Relaxed structures from a DFT study of interstitial O near the interface of amorphous HfO2 on amorphous In3GaZn2O8

They can include metastable forms and reference structures, such as a clean host or a free molecule. Learned potentials proposed many of the starting structures, and made any amorphous part.

A periodic cell (Ga10Hf40In30O161Zn20), relaxed in r2SCAN:
261
Lattice="11 0 0 0 11 0 0 0 26.6804" pbc="T T T"
O 4.344 5.747 0.326
In 1.724 9.259 0.259
O 5.059 0.022 0.505
Ga 0.842 4.085 0.741
O 3.474 8.269 0.718
In 9.631 1.842 0.943
O 10.509 5.393 0.904
Zn 5.042 1.884 1.099
O 0.41 7.783 1.117
O 7.005 5.321 1.416
Zn 6.905 7.406 1.429
O 7.423 9.655 1.464
O 8.857 7.344 1.579
In 9.614 9.392 1.786
O 0.591 2.613 1.907
O 0.7 10.21 1.897
In 1.879 0.953 2.011
O 1.945 5.054 1.975
In 4.855 9.521 1.952
In 3.655 6.517 2.105
Zn 7.225 0.447 2.214
In 8.881 5.261 2.33
O 6.458 2.317 2.442
Zn 5.92 4.144 2.446
Ga 0.73 6.452 2.399
O 9.244 0.409 2.453
O 3.575 2.146 2.454
O 9.156 3.202 2.747
O 5.377 7.623 2.757
O 3.122 10.405 2.941
Zn 3.029 3.803 3.286
O 2.109 7.336 3.293
O 4.594 5.032 3.463
O 5.792 10.755 3.476
O 10.503 5.917 3.658
In 1.526 9.244 3.702
Zn 4.217 0.823 3.9
Zn 7.734 2.455 3.93
O 10.251 9.09 3.885
In 10.993 3.369 3.98
O 0.716 1.258 4.246
O 7.878 5.606 4.23
In 9.944 0.139 4.496
In 9.227 7.368 4.648
In 5.748 6.588 4.669
O 1.851 3.938 4.777
O 7.278 8.087 4.838
O 8.003 0.723 4.875
In 6.645 9.953 5.234
O 3.546 1.299 5.577
O 7.014 3.095 5.649
O 9.771 3.632 5.628
O 3.812 6.893 5.68
Ga 8.063 4.637 5.844
O 1.817 9.293 5.755
O 4.695 9.679 6.085
In 1.574 1.106 6.226
In 2.578 5.262 6.204
O 6.303 5.503 6.363
O 10.646 0.049 6.499
O 9.901 7.875 6.541
Ga 3.337 8.464 6.513
Zn 5.45 3.555 6.841
In 7.617 1.424 6.9
Zn 0.27 9.169 6.938
Ga 4.306 0.275 7.013
O 7.583 10.338 7.078
O 5.569 1.568 7.416
O 3.803 4.248 7.492
O 8.791 5.255 7.462
O 0.981 5.51 7.464
In 10.562 3.945 7.652
O 2.685 0.261 7.905
O 0.83 2.232 7.91
Ga 9.164 6.987 7.928
O 9.037 2.317 8.079
Zn 6.351 6.037 8.17
O 2.78 8.102 8.25
In 10.298 0.596 8.549
O 5.079 10.017 8.61
O 7.565 7.511 8.738
O 6.29 4.033 8.821
O 0.407 9.748 8.825
Zn 1.44 6.725 8.942
In 7.152 9.648 8.974
Zn 2.112 1.908 9.335
O 10.402 7.003 9.303
Zn 5.463 1.534 9.423
In 4.257 4.497 9.54
In 2.464 9.787 9.538
O 7.255 1.101 9.681
In 8.014 3.368 9.734
O 10.028 4.237 9.798
O 5.26 6.423 9.807
O 9.051 10.024 9.771
O 4.572 10.713 9.813
O 3.921 2.49 9.89
O 2.615 5.698 10.239
Ga 10.47 8.789 10.268
O 10.375 1.212 10.518
O 1.3 8.079 10.693
O 2.209 0.468 10.762
Ga 9.772 5.907 10.787
In 6.993 7.097 10.981
O 6.477 9.115 10.989
In 3.769 7.228 11.08
O 1.619 2.99 11.201
O 7.979 5.275 11.159
In 8.483 0.561 11.262
O 9.125 7.677 11.344
In 10.573 3.041 11.591
O 8.443 2.696 11.75
O 3.487 9.148 11.677
Ga 5.101 10.129 11.682
Zn 0.688 0.404 11.877
In 3.505 1.937 11.926
O 4.03 4.099 12.087
In 2.007 4.818 12.108
O 10.777 9.699 12.104
O 10.842 5.253 12.184
O 5.383 0.914 12.271
O 5.387 6.787 12.53
In 1.363 8.383 12.787
Zn 8.037 4.229 12.897
O 7.979 10.648 13.018
In 9.135 8.799 13.136
O 10.774 1.538 13.178
O 2.557 6.606 13.205
Ga 4.971 5.12 13.251
O 2.591 1.011 13.585
O 5.198 9.85 13.693
O 6.386 4.118 13.796
O 10.72 7.523 13.88
O 1.22 3.95 13.967
Zn 5.858 8.031 14.013
O 7.712 7.693 14.07
Hf 6.347 0.441 14.232
O 9.193 4.601 14.41
Hf 10.969 5.609 14.386
Zn 3.36 10.387 14.356
Zn 9.79 0.741 14.734
Hf 1.179 2.061 14.696
O 2.232 8.788 14.697
O 4.308 5.317 14.993
O 5.188 1.952 15.104
O 8.073 0.466 15.387
Hf 3.123 7.001 15.352
O 0.483 10.955 15.388
Zn 8.277 6.722 15.578
O 10.436 2.442 15.694
O 4.884 7.989 15.688
Hf 5.804 3.919 15.771
O 1.48 5.925 15.85
O 2.456 2.401 16.233
O 5.851 10.78 16.18
O 9.991 5.972 16.259
O 3.11 10.74 16.304
O 7.474 2.826 16.376
Hf 9.247 3.883 16.434
O 6.931 5.474 16.388
Hf 1.359 9.749 16.678
Hf 4.331 1.23 16.856
O 7.636 7.967 17.046
Hf 5.806 8.955 17.212
Hf 7.781 0.941 17.324
O 2.501 7.845 17.299
O 4.649 3.434 17.352
O 10.796 8.309 17.377
O 0.132 4.136 17.601
Hf 0.643 6.439 17.673
O 9.476 10.706 17.655
Hf 2.013 3.338 17.919
O 8.618 4.669 18.216
O 5.938 1.297 18.315
O 9.226 2.098 18.255
Hf 9.036 8.829 18.335
Hf 7.068 6.04 18.356
O 5.304 7.407 18.436
O 4.488 9.922 18.531
O 7.222 10.05 18.525
O 1.285 10.686 18.478
O 3.354 1.9 18.68
O 2.185 5.203 18.725
O 0.884 2.152 19.122
Hf 10.477 0.581 19.233
Hf 5.233 3.02 19.446
Hf 10.044 3.695 19.436
O 5.974 4.838 19.36
Hf 3.59 8.165 19.364
O 10.673 5.888 19.509
O 8.343 7.209 19.49
O 1.475 7.733 19.738
O 10.004 9.506 19.997
Hf 5.903 10.722 20.046
Hf 2.497 0.684 20.09
O 6.821 2.45 20.505
Hf 1.522 5.793 20.648
O 4.514 1.056 20.727
O 9.819 1.957 20.71
O 8.707 4.516 20.731
O 3.617 6.604 20.661
O 2.717 9.717 20.73
O 5.092 9.061 20.918
O 0.633 0.196 21.007
O 0.483 4.007 21.038
O 4.271 3.705 21.134
Hf 9.292 6.36 21.143
Hf 0.699 9.088 21.193
O 7.34 10.682 21.389
O 2.293 1.937 21.714
O 0.099 6.992 21.885
Hf 7.49 3.489 21.996
Hf 0.311 2.155 22.086
O 8.026 7.623 22.09
Hf 4.396 5.505 22.212
O 6.41 5.208 22.383
O 2.259 5.646 22.539
Hf 4.146 2.16 22.649
Hf 3.908 9.143 22.591
Hf 8.207 9.537 22.663
O 1.962 8.573 22.818
O 10.222 9.408 22.792
O 4.192 0.042 23.11
O 8.858 5.373 23.081
O 6.188 2.367 23.253
O 8.9 2.617 23.277
O 4.803 7.374 23.274
O 4.036 4.064 23.62
O 0.605 0.68 23.722
O 0.437 3.259 23.814
Hf 7.26 6.592 23.803
Hf 1.352 6.877 23.829
O 7.273 8.653 24.262
O 8.617 10.925 24.25
Hf 9.725 4.212 24.543
O 3.212 1.845 24.552
Hf 7.524 1.707 24.678
Hf 10.511 10.253 24.689
O 6.135 0.19 24.915
O 10.933 5.913 24.902
O 3.747 9.207 24.854
O 5.758 5.794 24.997
O 2.803 6.312 25.053
O 0.589 8.509 25.235
Hf 4.126 0.129 25.26
Hf 1.178 1.896 25.27
O 8.047 3.511 25.494
O 8.407 6.268 25.489
Hf 3.864 4.319 25.593
Hf 4.488 7.387 25.59
Hf 7.285 9.89 26.069
O 10.843 0.569 26.197
O 10.604 3.128 26.195
O 9.292 9.149 26.207
O 5.287 3.144 26.349
O 2.173 3.514 26.278
Zn 6.758 4.684 26.304
Hf 10.032 7.116 26.352
O 2.384 0.32 26.506
O 7.93 0.961 26.639
O 6.043 8.294 26.553

A periodic cell (Ga10Hf40In30O161Zn20), relaxed in r2SCAN:
261
Lattice="11 0 0 0 11 0 0 0 26.6804" pbc="T T T"
O 4.349 5.732 0.329
In 1.724 9.249 0.257
O 5.065 0.005 0.502
Ga 0.84 4.088 0.733
O 3.471 8.257 0.723
In 9.62 1.842 0.942
O 10.508 5.397 0.904
Zn 5.07 1.874 1.065
O 0.398 7.79 1.123
O 7.002 5.3 1.425
Zn 6.903 7.388 1.414
O 7.41 9.655 1.472
O 8.85 7.343 1.574
In 9.611 9.391 1.782
O 0.584 2.619 1.905
O 0.7 10.216 1.893
In 1.877 0.958 1.979
O 1.942 5.059 1.969
In 4.867 9.507 1.95
In 3.657 6.506 2.107
Zn 7.219 0.422 2.266
In 8.884 5.269 2.331
O 3.571 2.164 2.396
Ga 0.731 6.458 2.398
O 9.232 0.408 2.464
O 6.421 2.279 2.495
Zn 5.919 4.123 2.454
O 9.142 3.203 2.745
O 5.387 7.611 2.751
O 3.131 10.414 2.918
Zn 3.027 3.799 3.278
O 2.112 7.34 3.293
O 4.596 5.025 3.468
O 5.788 10.715 3.53
O 10.508 5.923 3.66
In 1.538 9.253 3.69
Zn 4.25 0.866 3.807
Zn 7.749 2.449 3.946
O 10.264 9.09 3.874
In 10.994 3.391 3.968
O 0.691 1.277 4.237
O 7.892 5.64 4.222
In 9.949 0.126 4.496
In 5.775 6.599 4.652
In 9.246 7.384 4.667
O 1.855 3.955 4.769
O 8.011 0.705 4.92
O 7.292 8.113 4.868
In 6.647 9.961 5.315
O 3.492 1.365 5.454
O 9.79 3.661 5.623
O 3.841 6.946 5.648
O 7.056 3.122 5.651
O 1.858 9.337 5.743
Ga 8.094 4.672 5.838
In 1.538 1.161 6.2
In 2.604 5.299 6.174
O 4.753 9.733 6.316
O 6.33 5.537 6.351
O 10.657 0.05 6.503
O 9.921 7.959 6.542
Ga 3.361 8.496 6.509
Zn 5.506 3.619 6.847
Ga 4.258 0.439 6.864
In 7.657 1.456 6.922
Zn 0.34 9.191 6.977
O 7.481 10.382 7.194
O 5.588 1.589 7.35
O 8.837 5.342 7.422
O 1.018 5.558 7.442
O 3.836 4.29 7.454
In 10.586 4 7.645
O 2.742 0.321 7.876
O 0.852 2.275 7.876
Ga 9.174 7.074 7.929
O 9.087 2.346 8.071
Zn 6.391 6.094 8.157
O 2.841 8.12 8.241
In 10.32 0.596 8.547
O 7.565 7.58 8.736
O 6.349 4.115 8.779
O 0.522 9.789 8.855
Zn 1.484 6.741 8.953
In 7.058 9.697 9.084
Zn 5.458 1.314 9.335
Zn 2.131 1.967 9.301
O 10.439 7.043 9.277
In 4.313 4.534 9.504
In 2.667 9.82 9.511
O 5.003 10.398 9.576
O 7.309 1.222 9.708
O 4.025 2.487 9.722
In 8.024 3.377 9.742
O 9.079 10.049 9.724
O 10.049 4.262 9.773
O 5.283 6.486 9.797
O 2.641 5.679 10.225
Ga 10.539 8.816 10.251
O 10.474 1.207 10.504
O 2.382 0.507 10.724
O 1.358 8.051 10.709
Ga 9.814 5.919 10.768
In 7.025 7.087 10.982
O 1.684 3.014 11.094
In 3.763 7.2 11.113
O 8.01 5.273 11.158
O 6.701 9.129 11.17
In 8.564 0.578 11.252
O 9.18 7.673 11.32
In 10.644 3.046 11.559
O 3.579 9.167 11.569
Ga 5.18 10.134 11.55
In 3.701 2.003 11.725
Zn 0.818 0.38 11.833
O 8.529 2.707 11.752
O 4.12 4.154 11.974
In 2.048 4.78 12.125
O 10.821 9.706 12.071
O 5.474 0.889 12.223
O 10.877 5.249 12.162
O 5.427 6.775 12.529
In 1.346 8.347 12.794
Zn 8.056 4.213 12.89
O 10.83 1.517 13.125
In 9.149 8.799 13.094
O 8.159 10.753 13.091
Ga 5.022 5.106 13.233
O 2.608 6.597 13.19
O 2.312 0.414 13.646
O 2.942 1.756 13.624
O 5.265 9.827 13.644
O 6.399 4.066 13.793
O 10.713 7.496 13.862
O 1.17 3.93 13.952
Zn 5.896 8.012 14.002
O 7.748 7.719 14.088
Hf 6.354 0.434 14.234
O 9.161 4.632 14.418
Hf 10.958 5.575 14.375
Zn 3.55 10.081 14.531
Zn 9.698 0.713 14.602
Hf 1.123 1.977 14.709
O 2.166 8.699 14.74
O 4.319 5.282 14.964
O 5.238 1.93 15.137
O 8.027 0.467 15.443
Hf 3.115 6.936 15.367
O 0.34 10.921 15.448
O 10.378 2.45 15.636
Zn 8.296 6.715 15.576
O 4.849 8.004 15.653
Hf 5.804 3.896 15.777
O 1.474 5.876 15.854
O 5.761 10.717 16.14
O 2.395 2.329 16.268
O 9.997 5.959 16.272
O 3.059 10.703 16.329
O 7.469 2.834 16.42
Hf 9.237 3.888 16.437
O 6.931 5.464 16.377
Hf 1.287 9.732 16.678
Hf 4.298 1.206 16.847
O 7.625 7.943 17.055
Hf 5.799 8.934 17.213
O 4.606 3.416 17.335
O 2.49 7.79 17.324
Hf 7.782 0.953 17.36
O 10.775 8.286 17.394
O 0.119 4.105 17.608
Hf 0.634 6.412 17.676
O 9.452 10.691 17.701
Hf 2.001 3.309 17.931
O 8.61 4.661 18.231
O 5.914 1.275 18.297
O 9.237 2.089 18.267
Hf 7.059 6.023 18.348
O 5.275 7.373 18.41
Hf 9.017 8.811 18.353
O 4.474 9.889 18.538
O 7.194 10.03 18.518
O 1.26 10.661 18.493
O 3.349 1.875 18.689
O 2.168 5.182 18.736
O 0.882 2.131 19.148
Hf 10.469 0.56 19.256
O 5.954 4.813 19.334
Hf 3.559 8.134 19.337
Hf 5.216 2.997 19.436
Hf 10.037 3.683 19.446
O 10.66 5.872 19.516
O 8.318 7.192 19.501
O 1.454 7.714 19.749
O 9.988 9.476 20.021
Hf 5.888 10.694 20.05
Hf 2.488 0.659 20.094
O 6.815 2.437 20.488
O 4.508 1.036 20.73
O 9.809 1.943 20.725
O 8.703 4.505 20.745
Hf 1.51 5.778 20.654
O 3.606 6.59 20.658
O 2.712 9.691 20.73
O 5.098 9.044 20.932
O 0.627 0.175 21.023
O 0.475 3.993 21.048
O 4.27 3.688 21.132
Hf 9.28 6.353 21.149
Hf 0.69 9.067 21.202
O 7.344 10.677 21.376
O 2.29 1.92 21.715
O 0.087 6.978 21.897
Hf 7.473 3.474 21.986
Hf 0.309 2.141 22.087
O 8.017 7.623 22.095
Hf 4.39 5.494 22.205
O 6.404 5.201 22.376
O 2.254 5.635 22.544
Hf 4.139 2.147 22.646
Hf 3.901 9.125 22.584
Hf 8.199 9.537 22.665
O 1.954 8.559 22.826
O 10.212 9.399 22.808
O 4.181 0.026 23.111
O 8.849 5.38 23.092
O 6.178 2.356 23.248
O 8.883 2.617 23.279
O 4.795 7.358 23.278
O 4.03 4.054 23.616
O 0.598 0.672 23.73
O 0.431 3.249 23.814
Hf 7.248 6.594 23.801
Hf 1.346 6.865 23.832
O 7.259 8.658 24.264
O 8.607 10.929 24.255
Hf 9.721 4.204 24.536
O 3.208 1.836 24.552
Hf 7.512 1.712 24.683
Hf 10.498 10.251 24.695
O 6.125 0.191 24.914
O 10.923 5.906 24.906
O 3.737 9.193 24.859
O 5.751 5.785 24.996
O 2.796 6.299 25.061
O 0.576 8.502 25.241
Hf 4.119 0.116 25.252
Hf 1.172 1.893 25.27
O 8.052 3.511 25.502
O 8.389 6.282 25.498
Hf 3.868 4.308 25.588
Hf 4.481 7.376 25.59
Hf 7.27 9.896 26.074
O 10.837 0.572 26.205
O 10.603 3.129 26.195
O 9.28 9.155 26.215
O 5.307 3.133 26.325
O 2.175 3.506 26.278
Zn 6.764 4.692 26.302
Hf 10.023 7.115 26.35
O 2.38 0.31 26.501
O 7.918 0.965 26.642
O 6.035 8.289 26.556

A periodic cell (Ga10Hf40In30O161Zn20, charge -1, net moment 1 μB), relaxed in r2SCAN:
261
Lattice="11 0 0 0 11 0 0 0 26.6804" pbc="T T T"
O 4.345 5.735 0.313
In 1.73 9.254 0.267
O 5.076 0.001 0.488
Ga 0.83 4.091 0.734
O 3.484 8.258 0.702
O 10.486 5.383 0.877
In 9.612 1.842 0.952
Zn 5.073 1.87 1.08
O 0.425 7.76 1.101
O 7 5.302 1.416
Zn 6.906 7.391 1.418
O 7.41 9.663 1.466
O 8.856 7.343 1.551
In 9.608 9.388 1.793
O 0.572 2.615 1.89
In 4.857 9.508 1.95
O 0.692 10.197 1.885
In 1.852 0.951 2.019
O 1.937 5.054 1.969
In 3.663 6.5 2.1
Zn 7.226 0.41 2.312
In 8.882 5.258 2.327
O 3.563 2.152 2.395
Ga 0.741 6.461 2.408
O 9.233 0.402 2.469
O 6.42 2.264 2.508
Zn 5.949 4.114 2.476
O 9.124 3.189 2.737
O 5.386 7.608 2.738
O 3.122 10.402 2.918
Zn 3.03 3.792 3.28
O 2.127 7.345 3.285
O 4.596 5.015 3.452
O 5.774 10.701 3.526
O 10.505 5.912 3.646
In 1.532 9.249 3.72
Zn 4.244 0.863 3.812
O 10.262 9.072 3.88
Zn 7.752 2.43 3.981
In 10.989 3.376 3.96
O 0.693 1.254 4.225
O 7.874 5.596 4.22
In 9.936 0.111 4.519
In 5.766 6.571 4.65
In 9.237 7.361 4.67
O 1.86 3.907 4.779
O 7.279 8.08 4.847
O 7.998 0.687 4.941
In 6.638 9.932 5.299
O 3.488 1.315 5.47
O 9.79 3.675 5.606
O 7.046 3.072 5.697
O 3.84 6.889 5.671
Ga 8.075 4.633 5.847
O 1.851 9.275 5.776
In 1.533 1.181 6.208
In 2.61 5.242 6.194
O 6.301 5.49 6.348
O 4.744 9.677 6.323
O 10.674 0.041 6.517
Ga 3.355 8.437 6.529
O 9.893 7.926 6.556
Ga 4.245 0.377 6.879
Zn 5.478 3.561 6.852
In 7.617 1.4 7.003
Zn 0.31 9.168 6.975
O 7.498 10.309 7.164
O 5.536 1.547 7.398
O 0.997 5.539 7.423
O 3.798 4.19 7.494
O 8.804 5.281 7.454
In 10.591 3.972 7.63
O 2.731 0.299 7.903
O 0.875 2.261 7.918
Ga 9.146 7.017 7.926
O 9.13 2.356 8.02
Zn 6.332 6.039 8.152
O 2.84 8.067 8.274
In 10.303 0.584 8.556
O 7.53 7.501 8.741
O 6.312 4.072 8.789
Zn 1.445 6.708 8.932
O 0.486 9.756 8.868
In 7.043 9.598 9.027
Zn 2.173 1.909 9.314
O 10.408 7.008 9.277
Zn 5.431 1.254 9.408
O 7.359 1.203 9.478
In 4.292 4.436 9.539
In 2.617 9.789 9.498
O 5.005 10.271 9.513
In 8.031 3.367 9.684
O 9.033 10 9.73
O 10.051 4.24 9.793
O 5.243 6.41 9.81
O 4.006 2.415 9.926
O 2.6 5.608 10.192
Ga 10.495 8.78 10.248
O 10.369 1.18 10.521
O 1.327 7.988 10.712
O 2.318 0.449 10.751
Ga 9.791 5.895 10.776
In 6.985 7.008 10.983
In 3.697 7.162 11.053
In 8.398 0.553 11.198
O 1.621 2.973 11.18
O 7.997 5.231 11.165
O 6.715 9.04 11.171
O 9.165 7.635 11.332
Ga 5.162 9.976 11.474
O 5.826 0.768 11.563
In 10.562 3.013 11.567
O 3.528 9.124 11.56
O 8.437 2.673 11.728
Zn 0.72 0.38 11.803
In 3.464 2.005 11.945
O 4.013 4.147 12.097
In 1.978 4.815 12.095
O 10.797 9.683 12.065
O 10.839 5.229 12.19
O 5.352 6.806 12.53
O 5.512 1.567 12.761
In 1.322 8.351 12.785
Zn 8.001 4.163 12.9
O 10.836 1.527 13.142
In 9.104 8.807 13.072
O 8.136 10.767 13.103
O 2.552 6.602 13.198
Ga 4.945 5.153 13.285
O 5.212 9.997 13.545
O 2.618 1.039 13.587
O 6.38 4.203 13.863
O 10.683 7.517 13.876
Zn 5.835 8.138 13.924
O 1.225 3.947 13.978
O 7.685 7.788 14.106
Hf 6.41 0.458 14.332
Zn 3.381 10.402 14.32
O 9.172 4.61 14.405
Hf 10.956 5.606 14.375
Zn 9.757 0.708 14.606
Hf 1.158 2.054 14.703
O 2.235 8.81 14.656
O 4.284 5.338 15.032
O 5.226 1.978 15.224
Hf 3.124 7.033 15.344
O 0.46 10.963 15.38
O 8.112 0.478 15.487
Zn 8.262 6.739 15.556
O 4.889 8.053 15.628
O 10.403 2.444 15.654
Hf 5.785 3.946 15.82
O 1.472 5.96 15.827
O 2.447 2.376 16.246
O 9.985 5.981 16.25
O 5.823 10.756 16.178
O 3.108 10.733 16.276
O 7.474 2.863 16.424
Hf 9.256 3.895 16.425
O 6.929 5.502 16.409
Hf 1.353 9.771 16.667
Hf 4.313 1.212 16.885
O 7.652 7.973 17.064
Hf 5.822 8.945 17.197
O 2.506 7.866 17.281
Hf 7.814 0.984 17.384
O 4.577 3.492 17.395
O 10.8 8.322 17.377
O 0.166 4.147 17.58
Hf 0.645 6.445 17.652
O 9.499 10.728 17.701
Hf 2.066 3.36 17.918
O 8.649 4.694 18.216
O 5.939 1.314 18.318
O 9.267 2.129 18.264
Hf 9.051 8.849 18.346
Hf 7.1 6.051 18.366
O 5.298 7.41 18.417
O 4.497 9.936 18.519
O 7.23 10.068 18.521
O 1.305 10.706 18.476
O 3.368 1.896 18.696
O 2.193 5.239 18.715
O 0.915 2.182 19.128
Hf 10.513 0.604 19.246
Hf 10.085 3.721 19.431
O 5.998 4.848 19.363
Hf 3.598 8.182 19.358
Hf 5.242 3.036 19.455
O 10.69 5.905 19.504
O 8.361 7.23 19.503
O 1.492 7.758 19.741
O 10.024 9.514 20.012
Hf 5.909 10.727 20.041
Hf 2.514 0.698 20.11
O 6.845 2.467 20.496
Hf 1.54 5.817 20.64
O 4.533 1.067 20.736
O 9.844 1.98 20.713
O 8.729 4.529 20.72
O 3.635 6.62 20.655
O 2.733 9.732 20.735
O 5.102 9.066 20.907
O 0.651 0.21 21.017
O 0.504 4.031 21.042
O 4.275 3.717 21.129
Hf 9.31 6.37 21.148
Hf 0.712 9.1 21.201
O 7.349 10.686 21.381
O 2.307 1.954 21.725
O 0.115 7.006 21.883
Hf 7.515 3.505 21.991
Hf 0.325 2.176 22.098
O 8.042 7.631 22.091
Hf 4.408 5.52 22.21
O 6.421 5.216 22.374
O 2.274 5.663 22.531
Hf 3.921 9.148 22.591
Hf 4.162 2.173 22.655
Hf 8.221 9.547 22.661
O 1.979 8.582 22.82
O 10.236 9.415 22.796
O 4.186 0.051 23.106
O 8.865 5.377 23.071
O 6.201 2.378 23.236
O 8.919 2.627 23.271
O 4.825 7.378 23.263
O 4.046 4.075 23.613
O 0.606 0.694 23.725
O 0.453 3.278 23.816
Hf 7.264 6.603 23.8
Hf 1.36 6.886 23.83
O 8.628 10.939 24.237
O 7.28 8.668 24.253
Hf 9.732 4.222 24.547
O 3.228 1.863 24.557
Hf 7.532 1.714 24.669
Hf 10.513 10.261 24.698
O 3.771 9.205 24.84
O 6.138 0.201 24.897
O 10.939 5.922 24.893
O 5.766 5.794 24.989
O 2.812 6.313 25.04
O 0.593 8.516 25.23
Hf 4.129 0.131 25.255
Hf 1.18 1.898 25.28
O 8.044 3.523 25.476
O 8.413 6.269 25.472
Hf 3.867 4.307 25.588
Hf 4.497 7.383 25.589
Hf 7.277 9.908 26.075
O 10.845 0.572 26.202
O 10.598 3.118 26.181
O 9.287 9.159 26.202
O 5.299 3.132 26.329
O 2.167 3.525 26.271
Zn 6.754 4.682 26.302
Hf 10.032 7.122 26.349
O 2.385 0.315 26.485
O 6.06 8.283 26.537
O 7.932 0.97 26.616
